Relaxed structures from a DFT study of the reaction SiH2* → SiH* + H* (decomposition of an adsorbed fragment; the group's H moves to a surface Si atom that is bonded to its site) bridging neighbouring atoms of two dimers in one row (Si and Si) on otherwise clean Si(001)-2×1, strained by +3.0% in its plane

They can include metastable forms and reference structures, such as a clean host or a free molecule. Learned potentials proposed many of the starting structures, and made any amorphous part.

A slab (H34Si113), relaxed in r2SCAN+rVV10 with the first 64 atoms held:
147
Lattice="15.836 0 0 0 15.836 0 0 0 25" pbc="T T F"
H 1.98 0.826 6
H 5.939 0.826 6
H 9.898 0.826 6
H 13.857 0.826 6
H 1.98 3.134 6
H 5.939 3.134 6
H 9.898 3.134 6
H 13.857 3.134 6
H 1.98 4.785 6
H 5.939 4.785 6
H 9.898 4.785 6
H 13.857 4.785 6
H 1.98 7.093 6
H 5.939 7.093 6
H 9.898 7.093 6
H 13.857 7.093 6
H 1.98 8.743 6
H 5.939 8.743 6
H 9.898 8.743 6
H 13.857 8.743 6
H 1.98 11.052 6
H 5.939 11.052 6
H 9.898 11.052 6
H 13.857 11.052 6
H 1.98 12.703 6
H 5.939 12.703 6
H 9.898 12.703 6
H 13.857 12.703 6
H 1.98 15.011 6
H 5.939 15.011 6
H 9.898 15.011 6
H 13.857 15.011 6
Si 1.98 1.98 6.942
Si 5.939 1.98 6.942
Si 9.898 1.98 6.942
Si 13.857 1.98 6.942
Si 1.98 5.939 6.942
Si 5.939 5.939 6.942
Si 9.898 5.939 6.942
Si 13.857 5.939 6.942
Si 1.98 9.898 6.942
Si 5.939 9.898 6.942
Si 9.898 9.898 6.942
Si 13.857 9.898 6.942
Si 1.98 13.857 6.942
Si 5.939 13.857 6.942
Si 9.898 13.857 6.942
Si 13.857 13.857 6.942
Si 0 1.98 8.273
Si 3.959 1.98 8.273
Si 7.918 1.98 8.273
Si 11.877 1.98 8.273
Si 0 5.939 8.273
Si 3.959 5.939 8.273
Si 7.918 5.939 8.273
Si 11.877 5.939 8.273
Si 0 9.898 8.273
Si 3.959 9.898 8.273
Si 7.918 9.898 8.273
Si 11.877 9.898 8.273
Si 0 13.857 8.273
Si 3.959 13.857 8.273
Si 7.918 13.857 8.273
Si 11.877 13.857 8.273
Si 15.795 0 9.596
Si 4.002 3.96 9.604
Si 7.893 3.964 9.609
Si 11.91 3.968 9.62
Si 15.82 3.959 9.605
Si 3.963 7.912 9.589
Si 7.877 7.919 9.599
Si 11.923 7.915 9.59
Si 15.806 7.916 9.59
Si 3.985 11.885 9.581
Si 7.888 11.876 9.591
Si 11.941 11.878 9.591
Si 15.829 11.879 9.597
Si 3.974 15.834 9.609
Si 7.867 15.832 9.611
Si 11.889 15.829 9.614
Si 1.956 0.001 10.843
Si 2 3.957 10.844
Si 1.962 7.916 10.843
Si 9.906 7.906 10.812
Si 2.001 11.881 10.841
Si 9.92 11.88 10.799
Si 9.894 3.981 10.869
Si 9.868 15.814 10.864
Si 5.954 3.958 11.037
Si 13.874 3.959 11.034
Si 5.905 7.904 10.997
Si 13.865 7.913 11.011
Si 5.927 11.902 10.986
Si 13.891 11.88 11.019
Si 5.919 15.834 11.044
Si 13.845 15.834 11.019
Si 10.017 9.893 12.039
Si 1.977 1.979 12.121
Si 9.867 1.98 12.139
Si 1.98 5.937 12.119
Si 1.99 9.9 12.111
Si 9.873 13.813 12.141
Si 1.977 13.859 12.119
Si 9.886 5.976 12.165
Si 5.844 9.909 12.303
Si 5.914 1.979 12.428
Si 13.887 1.971 12.406
Si 13.9 5.945 12.407
Si 5.897 5.951 12.417
Si 13.933 9.894 12.378
Si 5.905 13.843 12.424
Si 13.893 13.857 12.401
Si 8.008 9.921 13.306
Si 0.135 1.883 13.636
Si 8.017 1.911 13.632
Si 11.775 2 13.593
Si 3.819 2.072 13.635
Si 3.816 5.843 13.635
Si 0.144 6.036 13.636
Si 7.989 5.995 13.648
Si 11.799 5.96 13.609
Si 0.158 9.804 13.628
Si 11.839 9.901 13.55
Si 3.826 9.997 13.631
Si 3.816 13.762 13.634
Si 11.783 13.796 13.592
Si 0.138 13.949 13.636
Si 8.009 13.869 13.65
Si 2.95 0 14.313
Si 1.002 3.957 14.308
Si 2.962 7.92 14.304
Si 1.015 11.878 14.308
Si 10.827 15.81 14.329
Si 8.742 3.961 14.578
Si 11.037 3.981 14.635
Si 8.789 8.036 14.654
Si 11.162 7.958 14.685
Si 8.745 11.795 14.65
Si 11.141 11.823 14.746
Si 8.613 15.81 14.903
Si 3.23 3.956 15.004
Si 0.734 7.922 15.007
Si 3.245 11.88 15.012
Si 0.721 15.834 15.008
H 6.447 9.875 15.818
Si 7.948 9.903 15.815
H 11.566 11.812 16.175
